Relaxed surfaces of CuSc2ZnGaO6 (P21/m)

Miller indices refer to the conventional cell with roughly a = 5.6 Å, b = 3.2 Å, c = 14.4 Å, beta = 90.2°. A slab's termination, or an adsorbate's site, needn't be the most stable one. Unless it was free, the lattice is the bulk crystal's, which may come from another functional.

A (001) slab (2 Cu, 2 Ga, 12 O, 4 Sc and 2 Zn atoms), relaxed in r2SCAN:
22
Lattice="3.2293 0 0 0 5.6319 0 0 0 27.2795" pbc="T T F"
O 2.422 2.259 7.404
O 0.807 5.238 7.464
Zn 0.807 3.262 7.791
Ga 2.422 0.492 7.854
O 2.422 0.461 9.757
O 0.807 3.294 9.827
Sc 2.422 2.364 10.805
Sc 0.807 5.144 10.824
O 0.807 1.392 11.809
O 2.422 4.234 11.83
Cu 0.807 1.383 13.629
Cu 2.422 4.248 13.651
O 0.807 1.398 15.45
O 2.422 4.24 15.47
Sc 2.422 0.487 16.455
Sc 0.807 3.268 16.475
O 2.422 2.338 17.453
O 0.807 5.171 17.522
Ga 0.807 5.14 19.426
Zn 2.422 2.37 19.489
O 2.422 0.394 19.816
O 0.807 3.372 19.875

A (21-1) slab (10 Cu, 10 Ga, 60 O, 20 Sc and 10 Zn atoms), relaxed in r2SCAN:
110
Lattice="8.5693 0 0 -2.4194 14.5546 0 0 0 25.3142" pbc="T T F"
O 6.604 5.18 7.437
O 0.711 10.111 7.726
O 8.119 1.683 7.797
Sc 6.612 3.007 8.048
Zn 4.821 5.301 8.028
O 4.603 3.443 8.101
Cu 5.888 14.431 8.099
Sc -0.846 11.402 8.157
O 6.149 12.62 8.223
Ga 0.678 8.331 8.308
O 0.893 6.435 8.365
O -1.144 8.04 8.554
Ga -0.879 5.898 8.728
O 4.071 10.437 8.902
O 2.649 1.454 9.035
Sc 0.93 2.456 9.107
Sc 2.145 10.968 9.183
O 0.486 12.412 9.186
Cu 0.357 14.237 9.181
O -0.649 3.95 9.298
O 4.058 6.455 9.347
Zn 3.983 8.537 9.291
O 2.059 8.737 9.474
Zn 2.131 5.789 9.742
O 5.979 1.908 9.8
Sc 3.983 2.697 9.883
O -1.517 10.615 9.872
Sc 5.177 11.857 9.879
Cu 5.927 0.055 10.014
O 2.192 3.889 10.114
Ga 6.994 8.735 10.205
O 3.344 12.761 10.196
O 6.957 6.278 10.459
O 5.264 8.457 10.776
Ga 5.17 6.042 10.879
O 0.292 1.991 10.972
Cu 0.265 0.171 11.104
Sc 7.081 3.175 11.082
O 1.544 10.814 11.101
O 5.163 4.179 11.159
Sc -0.272 11.892 11.19
O -2.109 12.921 11.297
Zn 1.535 8.754 11.373
O 1.675 6.594 11.508
O -0.384 8.539 11.574
O 3.4 2.167 11.947
Zn -0.262 6.327 11.937
O 4.628 11.02 11.971
Sc 1.586 3.239 12.11
Sc 2.808 12.141 12.145
Cu 3.379 0.366 12.185
O -0.231 4.337 12.311
Ga 4.648 9.2 12.363
O 0.948 13.106 12.386
O 4.529 6.633 12.51
O 2.889 8.857 12.804
O 6.469 2.384 12.928
Ga 2.769 6.291 12.952
O -0.921 11.153 13.003
Cu 6.458 0.57 13.129
Sc 4.609 3.35 13.169
Sc 5.831 12.252 13.205
O 2.79 4.47 13.343
Zn -0.89 9.164 13.377
O 4.017 13.323 13.368
O -0.768 6.952 13.74
O 5.742 8.896 13.806
Zn 5.882 6.736 13.941
O 0.957 2.569 14.018
Sc 7.689 3.598 14.124
Cu 1.003 0.764 14.21
O 5.873 4.677 14.214
O 2.255 11.312 14.155
Sc 0.337 12.316 14.232
O -1.444 13.5 14.342
Ga 2.247 9.449 14.436
O 2.153 7.033 14.539
O 0.46 9.213 14.855
O 4.074 2.729 15.118
Ga 0.423 6.756 15.109
O 5.225 11.601 15.2
Cu 3.91 0.881 15.301
Sc 2.241 3.633 15.435
O 0.365 4.875 15.443
Sc 3.434 12.793 15.431
O 1.438 13.582 15.514
Zn 5.286 9.702 15.572
O 5.358 6.753 15.841
Zn 3.434 6.954 16.023
O 3.359 9.036 15.967
O -0.503 11.541 16.017
Cu 7.06 1.253 16.134
O 6.931 3.078 16.128
Sc 5.273 4.522 16.132
Sc -2.082 13.035 16.207
O 4.769 14.036 16.279
O 3.346 5.053 16.412
Ga -0.273 9.592 16.586
O -0.008 7.45 16.76
O 6.525 9.055 16.949
Ga 6.74 7.159 17.006
O 1.268 2.871 17.091
Cu 1.529 1.059 17.216
Sc -0.305 4.089 17.157
O 2.814 12.047 17.213
Zn 2.596 10.189 17.286
Sc 0.805 12.483 17.266
O -0.701 13.808 17.517
O 6.707 5.379 17.588
O 0.813 10.31 17.877

A (010) slab (8 Cu, 8 Ga, 48 O, 16 Sc and 8 Zn atoms), relaxed in r2SCAN:
88
Lattice="5.6319 0 0 0.0221 14.3966 0 0 0 26.2026" pbc="T T F"
O 2.438 8.027 7.303
O 4.402 1.786 7.542
O 2.157 3.969 7.456
Zn 2.204 5.938 7.499
O 0.285 6.495 7.458
O 0.597 10.278 7.541
O 4.014 12.54 7.532
Sc 0.48 2.852 7.597
Cu 4.223 14.364 7.644
Ga 0.692 8.402 7.683
Sc 2.346 11.423 7.669
Sc 3.282 2.908 8.89
Sc 5.115 11.517 8.935
O 1.424 1.812 9.006
O 5.187 3.955 8.981
Ga 5.147 5.899 9.027
Zn 3.297 8.387 9.012
O 1.371 12.53 9.01
O 3.354 6.157 9.083
O 3.277 10.491 9.105
Cu 1.394 14.369 9.058
O 5.252 8.281 9.237
Cu 4.251 0.021 10.546
O 4.261 1.852 10.6
O 2.351 3.797 10.645
O 4.234 12.584 10.633
Sc 0.497 2.84 10.689
Zn 2.345 5.843 10.701
O 0.386 6.054 10.678
O 2.263 8.221 10.677
O 0.477 10.579 10.721
Ga 0.518 8.704 10.778
Sc 2.378 11.569 10.759
Sc 3.281 2.813 12.215
O 1.402 1.806 12.253
O 5.174 3.84 12.29
Ga 5.143 5.742 12.269
O 3.385 6.181 12.3
O 5.263 8.284 12.342
Zn 3.299 8.519 12.286
O 3.309 10.604 12.319
Sc 5.147 11.641 12.275
O 1.419 12.588 12.32
Cu 1.407 14.393 12.262
Cu 4.247 0.003 13.941
O 4.235 1.809 13.883
Sc 0.507 2.756 13.928
O 2.345 3.793 13.883
Zn 2.355 5.878 13.917
O 0.391 6.113 13.861
O 2.269 8.215 13.903
Ga 0.511 8.655 13.934
O 0.48 10.556 13.913
O 4.252 12.59 13.949
Sc 2.373 11.583 13.988
Sc 3.276 2.828 15.443
Ga 5.136 5.693 15.425
O 5.177 3.818 15.482
O 3.391 6.175 15.526
O 5.268 8.342 15.524
Zn 3.309 8.553 15.502
Sc 5.157 11.556 15.513
O 1.42 1.813 15.57
O 3.303 10.599 15.557
O 1.393 12.544 15.602
Cu 1.403 14.376 15.656
O 0.402 6.116 16.966
Cu 4.26 0.027 17.144
O 2.377 3.906 17.098
O 2.3 8.24 17.119
O 4.283 1.866 17.193
Zn 2.357 6.009 17.191
Ga 0.507 8.498 17.175
O 0.467 10.442 17.221
O 4.23 12.584 17.196
Sc 0.539 2.88 17.267
Sc 2.372 11.489 17.313
Sc 3.308 2.974 18.534
Ga 4.962 5.995 18.52
Cu 1.431 0.033 18.559
Sc 5.174 11.545 18.605
O 1.64 1.857 18.67
O 5.057 4.118 18.662
O 5.369 7.902 18.745
Zn 3.45 8.458 18.703
O 3.497 10.427 18.747
O 1.252 12.611 18.661
O 3.216 6.37 18.9

A (101) slab (4 Cu, 4 Ga, 24 O, 8 Sc and 4 Zn atoms), relaxed in r2SCAN with the first 20 atoms held:
44
Lattice="3.2293 0 0 0 15.4509 0 0 0 25.315" pbc="T T F"
O 0.807 2.217 10.669
Zn 0.807 6.669 10.948
O 0.807 11.677 11.017
Sc 2.422 3.512 11.204
Cu 0.807 0.52 11.325
Sc 2.422 13.017 11.509
O 0.807 4.761 11.718
Ga 0.807 9.9 11.683
O 0.807 14.279 11.999
O 2.422 9.876 12.617
O 0.807 7.62 12.698
O 2.422 3.217 13.316
Ga 2.422 7.596 13.632
O 2.422 12.735 13.597
Sc 0.807 4.478 13.806
Cu 2.422 1.524 13.99
Sc 0.807 13.984 14.111
O 2.422 5.818 14.298
Zn 2.422 10.826 14.367
O 2.422 15.279 14.646
O 0.807 5.586 7.482
O 2.422 1.18 8.231
Ga 2.422 5.472 8.291
O 2.422 10.572 8.483
Sc 0.807 2.311 8.663
Cu 2.422 14.921 8.861
Sc 0.807 11.716 8.957
O 2.422 3.738 9.096
Zn 2.422 8.722 9.189
O 2.422 13.147 9.344
O 2.422 6.706 9.749
O 0.807 8.855 10.235
O 2.422 8.641 15.08
O 0.807 10.79 15.566
O 0.807 4.349 15.971
Zn 0.807 8.774 16.126
O 0.807 13.757 16.219
Sc 2.422 5.78 16.358
Cu 0.807 2.575 16.454
Sc 2.422 15.185 16.652
O 0.807 6.924 16.832
Ga 0.807 12.024 17.024
O 0.807 0.865 17.084
O 2.422 11.909 17.833

A (201) slab (8 Cu, 8 Ga, 48 O, 16 Sc and 8 Zn atoms), relaxed in r2SCAN:
88
Lattice="3.2293 0 0 0 29.3304 0 0 0 25.4472" pbc="T T F"
O 2.422 9.601 7.315
O 0.807 24.103 7.448
Zn 2.422 7.659 7.875
O 2.422 5.761 8.122
Ga 0.807 22.386 8.132
Sc 0.807 10.317 8.262
O 0.807 20.471 8.279
O 2.422 15.472 8.409
Sc 2.422 25.095 8.398
O 0.807 0.738 8.466
Cu 2.422 13.661 8.725
Cu 0.807 28.272 8.705
Zn 0.807 5.144 8.903
O 0.807 8.182 8.892
O 2.422 11.84 8.901
O 0.807 26.439 8.855
Sc 0.807 16.493 8.996
O 2.422 22.639 8.951
Sc 2.422 1.808 9.059
Ga 2.422 19.855 9.179
O 2.422 18.023 9.365
O 0.807 3.211 9.549
O 2.422 24.905 10.403
O 0.807 10.242 10.475
Ga 0.807 8.332 10.677
Sc 2.422 11.502 10.918
O 2.422 20.591 10.856
Zn 2.422 22.912 10.893
O 0.807 6.014 10.954
O 0.807 16.211 10.976
Sc 0.807 26.112 11.014
O 2.422 1.5 11.07
Cu 0.807 14.415 11.366
Cu 2.422 29.038 11.484
Sc 0.807 2.791 11.606
O 2.422 8.132 11.579
Sc 2.422 17.426 11.749
O 0.807 12.642 11.774
O 2.422 27.235 11.795
Ga 2.422 5.854 11.876
O 0.807 22.786 11.861
Zn 0.807 20.495 11.99
O 2.422 3.972 12.333
O 0.807 18.531 12.382
O 2.422 10.799 13.065
O 0.807 25.358 13.114
Zn 2.422 8.835 13.457
O 2.422 6.544 13.587
Ga 0.807 23.477 13.571
O 0.807 2.096 13.653
Sc 0.807 11.904 13.698
O 2.422 16.688 13.673
Sc 2.422 26.539 13.842
O 0.807 21.199 13.868
Cu 0.807 0.292 13.963
Cu 2.422 14.916 14.081
Sc 2.422 3.218 14.433
O 0.807 27.83 14.378
O 2.422 13.119 14.472
Sc 0.807 17.829 14.529
O 2.422 23.316 14.493
Zn 0.807 6.419 14.555
O 0.807 8.739 14.592
Ga 2.422 20.998 14.77
O 0.807 4.425 15.044
O 2.422 19.089 14.972
O 2.422 26.12 15.899
O 0.807 11.307 16.082
Ga 0.807 9.475 16.268
Sc 0.807 27.522 16.388
O 0.807 6.691 16.497
Sc 2.422 12.838 16.451
O 0.807 17.49 16.547
Zn 2.422 24.186 16.545
O 2.422 2.891 16.592
O 2.422 21.149 16.556
Cu 2.422 1.058 16.742
Cu 0.807 15.669 16.723
Sc 0.807 4.235 17.049
O 0.807 13.859 17.038
O 2.422 28.593 16.981
O 2.422 8.859 17.168
Sc 2.422 19.014 17.185
Ga 2.422 6.945 17.316
O 0.807 23.57 17.325
Zn 0.807 21.672 17.572
O 2.422 5.227 17.999
O 0.807 19.73 18.132
